Relaxed structures: NiAu2Zn

In NiAu2Zn, every Ni atom was replaced by Cu, Cd or Pt. Each began in the structure of NiAu2Zn, and the atoms and the lattice relaxed within its symmetry.

NiAu2Zn (P4/mmm), relaxed in AM05 (VASP):
{"group": "P4/mmm", "cell": {"a": 3.909, "c": 3.75}, "sites": [["Au", "2e", 0, 0.5, 0.5], ["Ni", "1a", 0, 0, 0], ["Zn", "1c", 0.5, 0.5, 0]]}

NiAu2Zn (P4/mmm), relaxed in rMS-RPBEl (VASP):
{"group": "P4/mmm", "cell": {"a": 3.914, "c": 3.79}, "sites": [["Au", "2e", 0, 0.5, 0.5], ["Ni", "1a", 0, 0, 0], ["Zn", "1c", 0.5, 0.5, 0]]}

NiAu2Zn (P4/mmm), relaxed in HSE06 (our DFT code):
{"group": "P4/mmm", "cell": {"a": 3.948, "c": 3.791}, "sites": [["Au", "2e", 0, 0.5, 0.5], ["Ni", "1a", 0, 0, 0], ["Zn", "1c", 0.5, 0.5, 0]]}

NiAu2Zn (P4/mmm), relaxed in WC (SIESTA):
{"group": "P4/mmm", "cell": {"a": 4.011, "c": 3.623}, "sites": [["Au", "2e", 0, 0.5, 0.5], ["Ni", "1a", 0, 0, 0], ["Zn", "1c", 0.5, 0.5, 0]]}

CuAu2Zn (P4/mmm), unstable to distortion according to a learned potential, relaxed in PBEsol (our DFT code):
{"group": "P4/mmm", "cell": {"a": 4.069, "c": 3.561}, "sites": [["Au", "2e", 0, 0.5, 0.5], ["Cu", "1a", 0, 0, 0], ["Zn", "1c", 0.5, 0.5, 0]]}

CuAu2Zn (P4/mmm), unstable to distortion according to a learned potential, relaxed in AM05 (VASP):
{"group": "P4/mmm", "cell": {"a": 4.06, "c": 3.569}, "sites": [["Au", "2e", 0, 0.5, 0.5], ["Cu", "1a", 0, 0, 0], ["Zn", "1c", 0.5, 0.5, 0]]}

CuAu2Zn (P4/mmm), unstable to distortion according to a learned potential, relaxed in rMS-RPBEl (VASP):
{"group": "P4/mmm", "cell": {"a": 4.075, "c": 3.589}, "sites": [["Au", "2e", 0, 0.5, 0.5], ["Cu", "1a", 0, 0, 0], ["Zn", "1c", 0.5, 0.5, 0]]}

CuAu2Zn (P4/mmm), unstable to distortion according to a learned potential, relaxed in HSE06 (our DFT code):
{"group": "P4/mmm", "cell": {"a": 4.219, "c": 3.441}, "sites": [["Au", "2e", 0, 0.5, 0.5], ["Cu", "1a", 0, 0, 0], ["Zn", "1c", 0.5, 0.5, 0]]}

CuAu2Zn (P4/mmm), unstable to distortion according to a learned potential, relaxed in WC (SIESTA) (doubtful: it relaxed to a cell whose proportions differ from the given one's by over 8%):
{"group": "P4/mmm", "cell": {"a": 4.283, "c": 3.246}, "sites": [["Au", "2e", 0, 0.5, 0.5], ["Cu", "1a", 0, 0, 0], ["Zn", "1c", 0.5, 0.5, 0]]}

CdAu2Zn (P4/mmm), unstable to distortion according to a learned potential, relaxed in r2SCAN (our DFT code):
{"group": "P4/mmm", "cell": {"a": 4.329, "c": 3.691}, "sites": [["Au", "2e", 0, 0.5, 0.5], ["Cd", "1a", 0, 0, 0], ["Zn", "1c", 0.5, 0.5, 0]]}

CdAu2Zn (P4/mmm), unstable to distortion according to a learned potential, relaxed in PBEsol (our DFT code):
{"group": "P4/mmm", "cell": {"a": 4.284, "c": 3.673}, "sites": [["Au", "2e", 0, 0.5, 0.5], ["Cd", "1a", 0, 0, 0], ["Zn", "1c", 0.5, 0.5, 0]]}

CdAu2Zn (P4/mmm), unstable to distortion according to a learned potential, relaxed in AM05 (VASP):
{"group": "P4/mmm", "cell": {"a": 4.282, "c": 3.68}, "sites": [["Au", "2e", 0, 0.5, 0.5], ["Cd", "1a", 0, 0, 0], ["Zn", "1c", 0.5, 0.5, 0]]}

CdAu2Zn (P4/mmm), unstable to distortion according to a learned potential, relaxed in rMS-RPBEl (VASP):
{"group": "P4/mmm", "cell": {"a": 4.313, "c": 3.697}, "sites": [["Au", "2e", 0, 0.5, 0.5], ["Cd", "1a", 0, 0, 0], ["Zn", "1c", 0.5, 0.5, 0]]}

CdAu2Zn (P4/mmm), unstable to distortion according to a learned potential, relaxed in HSE06 (our DFT code):
{"group": "P4/mmm", "cell": {"a": 4.415, "c": 3.602}, "sites": [["Au", "2e", 0, 0.5, 0.5], ["Cd", "1a", 0, 0, 0], ["Zn", "1c", 0.5, 0.5, 0]]}

CdAu2Zn (P4/mmm), unstable to distortion according to a learned potential, relaxed in WC (SIESTA) (doubtful: it relaxed to a cell whose proportions differ from the given one's by over 8%):
{"group": "P4/mmm", "cell": {"a": 4.489, "c": 3.366}, "sites": [["Au", "2e", 0, 0.5, 0.5], ["Cd", "1a", 0, 0, 0], ["Zn", "1c", 0.5, 0.5, 0]]}

PtAu2Zn (P4/mmm), relaxed in AM05 (VASP):
{"group": "P4/mmm", "cell": {"a": 3.927, "c": 4.017}, "sites": [["Au", "2e", 0, 0.5, 0.5], ["Pt", "1a", 0, 0, 0], ["Zn", "1c", 0.5, 0.5, 0]]}

PtAu2Zn (P4/mmm), relaxed in rMS-RPBEl (VASP):
{"group": "P4/mmm", "cell": {"a": 3.935, "c": 4.034}, "sites": [["Au", "2e", 0, 0.5, 0.5], ["Pt", "1a", 0, 0, 0], ["Zn", "1c", 0.5, 0.5, 0]]}

PtAu2Zn (P4/mmm), relaxed in WC (SIESTA):
{"group": "P4/mmm", "cell": {"a": 3.963, "c": 4.023}, "sites": [["Au", "2e", 0, 0.5, 0.5], ["Pt", "1a", 0, 0, 0], ["Zn", "1c", 0.5, 0.5, 0]]}

PtAu2Zn (P4/mmm), held on the lattice of NiAu2Zn, relaxed in r2SCAN (our DFT code):
{"group": "P4/mmm", "cell": {"a": 3.959, "c": 3.74}, "sites": [["Au", "2e", 0, 0.5, 0.5], ["Pt", "1a", 0, 0, 0], ["Zn", "1c", 0.5, 0.5, 0]]}

PtAu2Zn (P4/mmm), held on the lattice of NiAu2Zn, relaxed in PBEsol (our DFT code):
{"group": "P4/mmm", "cell": {"a": 3.92, "c": 3.743}, "sites": [["Au", "2e", 0, 0.5, 0.5], ["Pt", "1a", 0, 0, 0], ["Zn", "1c", 0.5, 0.5, 0]]}

PtAu2Zn (P4/mmm), held on the lattice of NiAu2Zn, relaxed in AM05 (VASP):
{"group": "P4/mmm", "cell": {"a": 3.909, "c": 3.75}, "sites": [["Au", "2e", 0, 0.5, 0.5], ["Pt", "1a", 0, 0, 0], ["Zn", "1c", 0.5, 0.5, 0]]}

PtAu2Zn (P4/mmm), held on the lattice of NiAu2Zn, relaxed in rMS-RPBEl (VASP):
{"group": "P4/mmm", "cell": {"a": 3.914, "c": 3.789}, "sites": [["Au", "2e", 0, 0.5, 0.5], ["Pt", "1a", 0, 0, 0], ["Zn", "1c", 0.5, 0.5, 0]]}

PtAu2Zn (P4/mmm), held on the lattice of NiAu2Zn, relaxed in HSE06 (our DFT code):
{"group": "P4/mmm", "cell": {"a": 3.948, "c": 3.791}, "sites": [["Au", "2e", 0, 0.5, 0.5], ["Pt", "1a", 0, 0, 0], ["Zn", "1c", 0.5, 0.5, 0]]}

PtAu2Zn (P4/mmm), held on the lattice of NiAu2Zn, relaxed in WC (SIESTA):
{"group": "P4/mmm", "cell": {"a": 4.011, "c": 3.622}, "sites": [["Au", "2e", 0, 0.5, 0.5], ["Pt", "1a", 0, 0, 0], ["Zn", "1c", 0.5, 0.5, 0]]}
